Relaxed surfaces of BaGa2Se4 (Cccm)

Miller indices refer to the conventional cell with roughly a = 6.3 Å, b = 11.3 Å, c = 11.3 Å. A slab's termination, or an adsorbate's site, needn't be the most stable one. Unless it was free, the lattice is the bulk crystal's, which may come from another functional.

A (011) slab (6 Ba, 12 Ga and 24 Se atoms), relaxed in r2SCAN+rVV10:
42
Lattice="6.2675 0 0 0 15.9956 0 0 0 26.4065" pbc="T T F"
Se 4.486 4.669 7.867
Se 1.397 7.282 7.879
Se 4.915 12.667 7.867
Se 1.737 15.28 7.879
Ga 6.124 5.897 9.117
Ga 3.277 13.895 9.117
Ga 2.989 6.036 9.184
Ga 0.145 14.034 9.184
Ba 3.136 1.964 9.308
Ba 6.266 9.962 9.308
Se 1.455 4.638 10.466
Se 4.627 7.28 10.484
Se 1.679 12.635 10.466
Se 4.775 15.278 10.484
Se 1.643 0.64 11.922
Se 4.683 3.269 11.906
Se 1.491 8.638 11.922
Se 4.718 11.266 11.906
Ga 6.265 1.902 13.125
Ga 3.137 9.9 13.125
Ba 6.199 5.958 13.203
Ba 3.203 13.956 13.203
Ga 3.137 2.016 13.281
Ga 6.265 10.014 13.281
Se 4.718 0.65 14.5
Se 1.491 3.278 14.485
Se 4.683 8.647 14.5
Se 1.643 11.276 14.485
Se 4.627 4.636 15.923
Se 1.455 7.279 15.94
Se 4.775 12.634 15.923
Se 1.679 15.276 15.94
Ba 6.266 1.955 17.099
Ba 3.136 9.952 17.099
Ga 2.989 5.88 17.222
Ga 0.145 13.877 17.222
Ga 6.124 6.019 17.29
Ga 3.277 14.016 17.29
Se 1.397 4.634 18.528
Se 4.486 7.247 18.54
Se 1.737 12.632 18.528
Se 4.915 15.245 18.54

A (023) slab (8 Ba, 16 Ga and 32 Se atoms), relaxed in r2SCAN+rVV10 with the first 25 atoms held:
56
Lattice="6.2675 0 0 3.1338 20.3747 0 0 0 29.8585" pbc="T T F"
Ga 6.272 0.662 12.529
Se 1.567 7.546 12.54
Ga 3.129 0.8 12.621
Se 4.701 14.291 12.609
Se 7.894 11.734 13.12
Ba 6.268 17.185 13.36
Se 4.761 2.261 13.599
Ga 6.263 13.195 14.098
Se 4.701 20.078 14.11
Se 4.701 6.449 14.179
Ga 3.139 13.332 14.19
Se 1.507 3.891 14.69
Ba 3.134 9.342 14.929
Se 7.774 14.793 15.168
Ga 3.139 5.353 15.668
Se 4.701 12.236 15.68
Se 7.834 18.981 15.749
Ga 6.263 5.49 15.76
Se 4.761 16.424 16.26
Ba 6.268 1.5 16.499
Se 1.627 6.951 16.738
Se 4.701 4.394 17.249
Ga 3.129 17.885 17.238
Se 7.834 11.139 17.318
Ga 6.272 18.022 17.33
Se 7.83 17.252 8.047
Se 4.664 14.745 8.602
Se 1.629 9.574 9.457
Ga 6.259 16.32 9.517
Ga 3.119 16.38 9.573
Se 4.804 7.03 9.997
Ba 3.028 12.587 10.227
Se 4.72 17.845 10.62
Ga 3.169 8.504 10.951
Ga 6.299 8.655 10.984
Se 1.557 1.842 11.12
Se 7.82 15.281 11.182
Se 7.759 19.615 11.585
Ba 6.266 4.66 11.813
Se 4.669 10.124 12.024
Se 4.723 8.635 17.875
Ba 6.272 13.915 17.876
Se 4.639 19.474 18.381
Ga 6.343 10.086 18.919
Ga 3.199 10.257 18.904
Se 7.818 16.921 18.909
Se 1.339 3.495 19.011
Se 4.465 0.997 19.392
Ba 3.151 6.306 19.489
Se 4.834 11.706 19.925
Se 1.686 9.159 20.449
Ga 2.847 2.417 20.54
Ga 5.99 2.572 20.539
Ba 9.123 19.17 20.888
Se 4.362 3.931 21.635
Se 1.253 1.37 22.034
